Relaxed crystal structures

CoPd2F9 (C2), relaxed in r2SCAN+U:
{"group": "C2", "cell": {"a": 8.571, "b": 4.866, "c": 7.2, "beta": 90.03}, "sites": [["Co", "2a", 0, 0, 0], ["Pd", "4c", 0.1722, 0.5047, 0.3358], ["F", "2b", 0, 0.6447, 0.5], ["F", "4c", 0.0253, 0.3266, 0.1736], ["F", "4c", 0.1543, 0.8576, 0.8208], ["F", "4c", 0.1618, 0.823, 0.1774], ["F", "4c", 0.171, 0.1743, 0.4986]]}

AgCoF6 (P-1), relaxed in r2SCAN+U:
{"group": "P-1", "cell": {"a": 5.798, "b": 5.564, "c": 5.381, "alpha": 54.87, "beta": 55.73, "gamma": 51.17}, "sites": [["Ag", "1a", 0, 0, 0], ["Co", "1h", 0.5, 0.5, 0.5], ["F", "2i", 0.7568, 0.4051, 0.089], ["F", "2i", 0.1108, 0.7522, 0.3894], ["F", "2i", 0.446, 0.1436, 0.7002]]}

NiCoF6 (P21/c), relaxed in r2SCAN+U:
{"group": "P2_1/n", "cell": {"a": 4.906, "b": 5.136, "c": 7.142, "beta": 90.33}, "sites": [["Co", "2a", 0, 0, 0], ["Ni", "2d", 0, 0, 0.5], ["F", "4e", 0.1234, 0.9729, 0.2366], ["F", "4e", 0.6983, 0.823, 0.0614], ["F", "4e", 0.1684, 0.7016, 0.9402]]}
